Relaxed point defects in GaTi4N3 (P63/mmc)

Each is one defect in a periodic cell, named by the atoms that it adds and removes. Nearby atoms may have rearranged, and its site needn't be the most stable one. Unless it was free, the lattice is the bulk crystal's, which may come from another functional.

Cu in place of one Ga atom (CuGa17N54Ti72), relaxed in r2SCAN:
144
Lattice="-8.9646 0 0 4.4823 -7.7636 0 0 0 23.0887" pbc="T T T"
N -2.987 -5.175 -0.001
N 0 -5.174 0.001
N 2.987 -5.175 -0.001
N -4.482 -2.587 0
N -1.493 -2.589 0.001
N 1.493 -2.589 0.001
N -5.976 0 0
N -2.989 0 0
N 0 -0.002 -0.001
Ti -4.482 -6.038 1.258
Ti -1.492 -6.038 1.258
Ti 1.492 -6.038 1.258
Ti 0 -3.45 1.266
Ti -5.978 -3.449 1.258
Ti -2.987 -3.449 1.258
Ti -7.47 -0.865 1.258
Ti -4.482 -0.863 1.264
Ti -1.495 -0.865 1.258
N -2.983 -6.904 2.46
N 0 -6.901 2.469
N 2.983 -6.904 2.46
N -4.482 -4.307 2.46
N -1.496 -4.314 2.477
N 1.496 -4.314 2.477
N -5.977 -1.725 2.469
N -2.988 -1.725 2.469
N 0 -1.723 2.477
Ti -4.482 -7.753 3.585
Ti -1.496 -7.763 3.599
Ti 1.496 -7.763 3.599
Ti -5.967 -5.181 3.585
Ti -2.998 -5.181 3.585
Ti 0 -5.18 3.613
Ti -7.467 -2.586 3.613
Ti -4.482 -2.589 3.599
Ti -1.498 -2.586 3.613
Cu -4.482 -6.038 5.772
Ga -1.585 -6.04 5.772
Ga 1.585 -6.04 5.772
Ga -5.93 -3.528 5.772
Ga -3.035 -3.528 5.772
Ga 0 -3.45 5.772
Ga -4.482 -0.863 5.772
Ga -7.514 -0.783 5.772
Ga -1.45 -0.783 5.772
Ti -1.496 -7.763 7.945
Ti 1.496 -7.763 7.945
Ti 0 -5.18 7.931
Ti -7.467 -2.586 7.931
Ti -4.482 -2.589 7.945
Ti -1.498 -2.586 7.931
Ti -4.482 -7.753 7.96
Ti -5.967 -5.181 7.96
Ti -2.998 -5.181 7.96
N -2.983 -6.904 9.084
N 0 -6.901 9.076
N 2.983 -6.904 9.084
N -4.482 -4.307 9.084
N -1.496 -4.314 9.068
N 1.496 -4.314 9.068
N -5.977 -1.725 9.076
N -2.988 -1.725 9.076
N 0 -1.723 9.068
Ti -4.482 -6.038 10.287
Ti -1.492 -6.038 10.286
Ti 1.492 -6.038 10.286
Ti 0 -3.45 10.278
Ti -5.978 -3.449 10.286
Ti -2.987 -3.449 10.286
Ti -7.47 -0.865 10.286
Ti -4.482 -0.863 10.281
Ti -1.495 -0.865 10.286
N -2.987 -5.175 11.546
N 0 -5.174 11.543
N 2.987 -5.175 11.546
N -4.482 -2.587 11.544
N -1.493 -2.589 11.543
N 1.493 -2.589 11.543
N -5.976 0 11.544
N -2.989 0 11.544
N 0 -0.002 11.546
Ti -2.988 -6.901 12.8
Ti 0 -6.9 12.797
Ti 2.988 -6.901 12.8
Ti -4.482 -4.313 12.8
Ti -1.493 -4.312 12.797
Ti 1.493 -4.312 12.797
Ti -5.977 -1.726 12.797
Ti -2.988 -1.726 12.797
Ti 0 -1.727 12.797
N -4.482 -6.038 14.006
N -1.494 -6.038 14.005
N 1.494 -6.038 14.005
N -5.977 -3.45 14.005
N -2.988 -3.45 14.005
N 0 -3.45 14.005
N -7.47 -0.863 14.005
N -4.482 -0.863 14.005
N -1.494 -0.863 14.005
Ti -2.988 -5.176 15.144
Ti 0 -5.176 15.145
Ti 2.988 -5.176 15.144
Ti -4.482 -2.587 15.145
Ti -1.495 -2.588 15.145
Ti 1.495 -2.588 15.145
Ti -5.976 0 15.145
Ti -2.989 0 15.145
Ti 0 0 15.144
Ga -2.987 -6.901 17.317
Ga 0 -6.902 17.317
Ga 2.987 -6.901 17.317
Ga -4.482 -4.312 17.317
Ga -1.494 -4.313 17.317
Ga 1.494 -4.313 17.317
Ga -5.976 -1.725 17.317
Ga -2.989 -1.725 17.317
Ga 0 -1.726 17.317
Ti -2.988 -5.176 19.489
Ti 0 -5.176 19.488
Ti 2.988 -5.176 19.489
Ti -4.482 -2.587 19.488
Ti -1.495 -2.588 19.488
Ti 1.495 -2.588 19.488
Ti -5.976 0 19.488
Ti -2.989 0 19.488
Ti 0 0 19.489
N -4.482 -6.038 20.628
N -1.494 -6.038 20.628
N 1.494 -6.038 20.628
N -5.977 -3.45 20.628
N -2.988 -3.45 20.628
N 0 -3.45 20.628
N -7.47 -0.863 20.628
N -4.482 -0.863 20.628
N -1.494 -0.863 20.628
Ti -2.988 -6.901 21.833
Ti 0 -6.9 21.836
Ti 2.988 -6.901 21.833
Ti -4.482 -4.313 21.833
Ti -1.493 -4.312 21.836
Ti 1.493 -4.312 21.836
Ti -5.977 -1.726 21.836
Ti -2.988 -1.726 21.836
Ti 0 -1.727 21.836

Cu in place of one Ti atom (CuGa18N54Ti71), relaxed in r2SCAN:
144
Lattice="-8.9646 0 0 4.4823 -7.7636 0 0 0 23.0887" pbc="T T T"
Ti -1.455 -6.016 1.229
Ti 1.455 -6.016 1.229
Ti 0 -3.495 1.229
Ti -4.482 -6.065 1.275
Ti -5.978 -3.452 1.263
Ti -2.986 -3.452 1.263
Ti -4.482 -0.86 1.263
Ti -7.494 -0.849 1.275
Ti -1.471 -0.849 1.275
N -2.958 -6.883 2.414
N 2.958 -6.883 2.414
N 0 -1.76 2.414
N 0 -6.902 2.464
N -4.482 -4.324 2.459
N -1.495 -4.313 2.464
N 1.495 -4.313 2.464
N -5.986 -1.72 2.459
N -2.979 -1.72 2.459
Ti -1.53 -7.753 3.574
Ti 1.53 -7.753 3.574
Ti -2.997 -5.212 3.574
Ti 0 -5.176 3.594
Ti 2.997 -5.212 3.574
Ti -4.482 -2.588 3.586
Ti -1.467 -2.563 3.574
Ti 1.467 -2.563 3.574
Cu 0 0 4.113
Ga -4.482 -5.979 5.792
Ga -1.501 -6.042 5.764
Ga 1.501 -6.042 5.764
Ga -5.981 -3.453 5.757
Ga -2.984 -3.453 5.757
Ga 0 -3.442 5.764
Ga -7.419 -0.892 5.792
Ga -4.482 -0.857 5.757
Ga -1.546 -0.892 5.792
Ti -1.491 -7.762 7.947
Ti 1.491 -7.762 7.947
Ti -2.985 -5.174 7.947
Ti 0 -5.176 7.939
Ti 2.985 -5.174 7.947
Ti -4.482 -2.588 7.932
Ti -1.494 -2.591 7.947
Ti 1.494 -2.591 7.947
Ti 0 0 7.969
N -2.984 -6.899 9.081
N 0 -6.898 9.083
N 2.984 -6.899 9.081
N -4.482 -4.312 9.082
N -1.492 -4.314 9.083
N 1.492 -4.314 9.083
N -5.975 -1.726 9.082
N -2.989 -1.726 9.082
N 0 -1.73 9.081
Ti -4.482 -6.039 10.291
Ti -1.497 -6.04 10.289
Ti 1.497 -6.04 10.289
Ti -5.975 -3.45 10.287
Ti -2.989 -3.45 10.287
Ti 0 -3.448 10.289
Ti -7.471 -0.862 10.291
Ti -4.482 -0.864 10.287
Ti -1.493 -0.862 10.291
N -2.988 -5.175 11.545
N 0 -5.176 11.546
N 2.988 -5.175 11.545
N -4.482 -2.588 11.543
N -1.494 -2.588 11.545
N 1.494 -2.588 11.545
N -5.976 0 11.545
N -2.989 0 11.545
N 0 0 11.546
Ti -2.988 -6.901 12.802
Ti 0 -6.901 12.801
Ti 2.988 -6.901 12.802
Ti -4.482 -4.314 12.799
Ti -1.494 -4.313 12.801
Ti 1.494 -4.313 12.801
Ti -5.977 -1.725 12.799
Ti -2.988 -1.725 12.799
Ti 0 -1.726 12.802
N -4.482 -6.038 14.007
N -1.493 -6.038 14.007
N 1.493 -6.038 14.007
N -5.976 -3.45 14.007
N -2.988 -3.45 14.007
N 0 -3.451 14.007
N -7.47 -0.863 14.007
N -4.482 -0.863 14.007
N -1.494 -0.863 14.007
Ti -2.989 -5.176 15.144
Ti 0 -5.176 15.146
Ti 2.989 -5.176 15.144
Ti -4.482 -2.588 15.144
Ti -1.494 -2.587 15.144
Ti 1.494 -2.587 15.144
Ti -5.977 0 15.144
Ti -2.988 0 15.144
Ti 0 0 15.144
Ga -2.989 -6.901 17.316
Ga 0 -6.904 17.313
Ga 2.989 -6.901 17.316
Ga -4.482 -4.313 17.314
Ga -1.497 -4.312 17.313
Ga 1.497 -4.312 17.313
Ga -5.976 -1.726 17.314
Ga -2.989 -1.726 17.314
Ga 0 -1.725 17.316
Ti -5.975 -5.174 19.484
Ti -2.989 -5.174 19.484
Ti 0 -5.176 19.466
Ti -7.468 -2.588 19.484
Ti -4.482 -2.588 19.482
Ti -1.496 -2.588 19.484
Ti -5.975 -0.002 19.484
Ti -2.989 -0.002 19.484
Ti 0 0 19.488
N -4.482 -6.039 20.627
N -1.496 -6.039 20.618
N 1.496 -6.039 20.618
N -5.976 -3.45 20.622
N -2.989 -3.45 20.622
N 0 -3.449 20.618
N -7.471 -0.862 20.627
N -4.482 -0.863 20.622
N -1.494 -0.862 20.627
Ti -2.992 -6.903 21.831
Ti 0 -6.895 21.829
Ti 2.992 -6.903 21.831
Ti -4.482 -4.314 21.831
Ti -1.489 -4.316 21.829
Ti 1.489 -4.316 21.829
Ti -5.977 -1.725 21.831
Ti -2.988 -1.725 21.831
Ti 0 -1.721 21.831
N 0 -5.176 23.044
N -2.988 -5.174 23.084
N 2.988 -5.174 23.084
N -4.482 -2.588 23.085
N -1.495 -2.589 23.084
N 1.495 -2.589 23.084
N -5.975 0 23.084
N -2.99 0 23.084
N 0 0 23.082

Cu in place of one N atom (CuGa18N53Ti72), relaxed in r2SCAN:
144
Lattice="-8.9646 0 0 4.4823 -7.7636 0 0 0 23.0887" pbc="T T T"
N -2.978 -5.158 0
N 2.978 -5.158 0
N -4.482 -2.588 0.003
N -1.504 -2.605 0
N 1.504 -2.605 0
N -5.956 0 0
N -3.008 0 0
Cu 0 0 0
Ti -1.497 -6.04 1.268
Ti 1.497 -6.04 1.268
Ti -4.482 -5.902 1.323
Ti -5.99 -3.458 1.255
Ti -2.975 -3.458 1.255
Ti 0 -3.448 1.268
Ti -7.352 -0.931 1.323
Ti -1.612 -0.931 1.323
Ti -4.482 -0.847 1.255
N -2.974 -6.893 2.486
N 0 -6.899 2.479
N 2.974 -6.893 2.486
N -4.482 -4.285 2.513
N -1.492 -4.314 2.479
N 1.492 -4.314 2.479
N -5.952 -1.739 2.513
N -3.013 -1.739 2.513
N 0 -1.742 2.486
Ti -1.486 -7.756 3.638
Ti 1.486 -7.756 3.638
Ti -2.978 -5.173 3.638
Ti 0 -5.176 3.613
Ti 2.978 -5.173 3.638
Ti -4.482 -2.588 3.639
Ti -1.491 -2.598 3.638
Ti 1.491 -2.598 3.638
Ti 0 0 3.587
Ga -4.482 -6.049 5.783
Ga -1.489 -6.036 5.787
Ga 1.489 -6.036 5.787
Ga 0 -3.456 5.787
Ga -5.971 -3.447 5.794
Ga -2.994 -3.447 5.794
Ga -7.479 -0.857 5.783
Ga -4.482 -0.869 5.794
Ga -1.485 -0.857 5.783
Ti -2.988 -5.177 7.95
Ti 2.988 -5.177 7.95
Ti -1.493 -2.587 7.95
Ti 1.493 -2.587 7.95
Ti -5.977 0 7.95
Ti -2.987 0 7.95
Ti 0 -5.176 7.955
Ti -4.482 -2.588 7.954
Ti 0 0 7.951
N -2.988 -6.901 9.087
N 0 -6.902 9.086
N 2.988 -6.901 9.087
N -4.482 -4.314 9.086
N -1.495 -4.313 9.086
N 1.495 -4.313 9.086
N -5.977 -1.725 9.086
N -2.987 -1.725 9.086
N 0 -1.725 9.087
Ti -4.482 -6.038 10.29
Ti -1.494 -6.038 10.29
Ti 1.494 -6.038 10.29
Ti -5.977 -3.451 10.29
Ti -2.988 -3.451 10.29
Ti 0 -3.45 10.29
Ti -7.47 -0.863 10.29
Ti -4.482 -0.862 10.29
Ti -1.494 -0.863 10.29
N -2.988 -5.176 11.544
N 0 -5.176 11.545
N 2.988 -5.176 11.544
N -4.482 -2.588 11.544
N -1.494 -2.588 11.544
N 1.494 -2.588 11.544
N -5.976 0 11.544
N -2.988 0 11.544
N 0 0 11.544
Ti -2.988 -6.901 12.799
Ti 0 -6.901 12.799
Ti 2.988 -6.901 12.799
Ti -4.482 -4.313 12.799
Ti -1.495 -4.313 12.799
Ti 1.495 -4.313 12.799
Ti -5.977 -1.725 12.799
Ti -2.988 -1.725 12.799
Ti 0 -1.726 12.799
N -4.482 -6.038 14.002
N -1.495 -6.039 14.003
N 1.495 -6.039 14.003
N -5.977 -3.451 14.003
N -2.988 -3.451 14.003
N 0 -3.449 14.003
N -7.471 -0.863 14.002
N -4.482 -0.862 14.003
N -1.494 -0.863 14.002
Ti -2.989 -5.176 15.139
Ti 0 -5.176 15.135
Ti 2.989 -5.176 15.139
Ti -4.482 -2.588 15.134
Ti -1.494 -2.587 15.139
Ti 1.494 -2.587 15.139
Ti -5.977 0 15.139
Ti -2.987 0 15.139
Ti 0 0 15.137
Ga -2.997 -6.906 17.306
Ga 0 -6.894 17.294
Ga 2.997 -6.906 17.306
Ga -4.482 -4.308 17.302
Ga -1.488 -4.316 17.294
Ga 1.488 -4.316 17.294
Ga -5.972 -1.728 17.302
Ga -2.993 -1.728 17.302
Ga 0 -1.715 17.306
Ti 0 -5.176 19.45
Ti -5.974 -5.165 19.451
Ti -2.991 -5.165 19.451
Ti -7.46 -2.591 19.451
Ti -4.482 -2.588 19.476
Ti -1.504 -2.591 19.451
Ti -5.969 -0.008 19.451
Ti -2.996 -0.008 19.451
Ti 0 0 19.502
N -4.482 -6.021 20.603
N -1.47 -6.024 20.575
N 1.47 -6.024 20.575
N 0 -3.479 20.575
N -5.975 -3.449 20.609
N -2.99 -3.449 20.609
N -7.456 -0.871 20.603
N -4.482 -0.865 20.609
N -1.509 -0.871 20.603
Ti 0 -6.916 21.834
Ti -2.87 -6.833 21.766
Ti 2.87 -6.833 21.766
Ti -4.482 -4.316 21.82
Ti -1.507 -4.305 21.834
Ti 1.507 -4.305 21.834
Ti 0 -1.862 21.766
Ti -5.979 -1.724 21.82
Ti -2.986 -1.724 21.82
N 0 -5.176 23.086
